CdBiSbTe (R3m)

CdBiSbTe was built from CdInSbTe (R3m; itself a constructed crystal) by replacing In by Bi.

We optimised the atoms and lattice with plane-wave r2SCAN in our DFT code, keeping the symmetry. For comparison we relaxed it with the hybrid HSE06 (our DFT code) and PBEsol (our DFT code).

Computing times, on virtual CPUs of a shared AMD EPYC server
Method | k-points | One run
r2SCAN (our DFT code) | 10×10×10 | 3 min on 1 CPU
r2SCAN (VASP) | 10×10×10 | not given
PBEsol (our DFT code) | 10×10×10 | 1.8 min on 1 CPU
SCAN (VASP) | 10×10×10 | not given
MN15-L (VASP) | 10×10×10 | not given
SCAN0 (VASP) | 4×4×4 | not given
HSE06 (our DFT code) | 10×10×10 | 1.8 min on 16 CPUs
One run is the wall time to compute the 4-atom cell from scratch, at fixed geometry with those k-points, plus any analysis of its bands, orbitals and charges, which differs between methods. Semilocal runs correct the energies, forces and stresses of SCAN0 (VASP) for a coarse k-mesh, and a single run's time leaves them out.

A machine-learned potential finds that this structure, once disturbed, distorts and gains at least 63 meV per atom. Spin-orbit coupling is left out of the properties listed below, though the crystal holds Bi, Sb and Te.

Property | Method and value
Band gap (eV) | r2SCAN gives 0.35, HSE06 gives 0.47, PBEsol gives 0.17
Formation energy (eV/atom) | r2SCAN gives −0.159, HSE06 gives −0.173, PBEsol gives −0.038
Volume per atom (Å³) | r2SCAN gives 39.60, HSE06 gives 39.61, PBEsol gives 38.21
Harmonic-mean electron mass (m_e) | HSE06 gives 0.205
Harmonic-mean hole mass (m_e) | r2SCAN gives 0.21, HSE06 gives 0.20

In r2SCAN the gap is indirect; the valence edge is mainly Sb p and Te p. SCAN0 typically makes a semiconductor's gap 0.7 eV too wide. The hybrid SCAN0 in the program VASP disagrees on the band gap, giving 1.03 eV.

At 0 K, r2SCAN finds no imaginary vibration at the zone centre, though the machine-learned potential PET-OMat-S finds it unstable against strain.

data_CdBiSbTe
_symmetry_space_group_name_H-M 'R3m'
_symmetry_Int_Tables_number 160
_cell_length_a 4.502
_cell_length_b 4.502
_cell_length_c 27.07
_cell_angle_alpha 90
_cell_angle_beta 90
_cell_angle_gamma 120
loop_
_atom_site_label
_atom_site_fract_x
_atom_site_fract_y
_atom_site_fract_z
Cd1 0 0 0.0016
Bi1 0 0 0.4986
Sb1 0 0 0.1092
Te1 0 0 0.632